Relaxed crystal structures

K2CoFeO4 (Pc), relaxed in r2SCAN+U:
{"group": "Pn", "cell": {"a": 5.529, "b": 5.532, "c": 8.167, "beta": 90.38}, "sites": [["K", "2a", 0.507, 0.2153, 0.1245], ["K", "2a", 0.0147, 0.2767, 0.8787], ["Co", "2a", 0.0348, 0.7946, 0.1272], ["Fe", "2a", 0.5391, 0.7029, 0.8771], ["O", "2a", 0.3573, 0.7509, 0.0644], ["O", "2a", 0.8635, 0.7521, 0.9358], ["O", "2a", 0.9708, 0.1127, 0.1924], ["O", "2a", 0.4986, 0.3792, 0.8168]]}
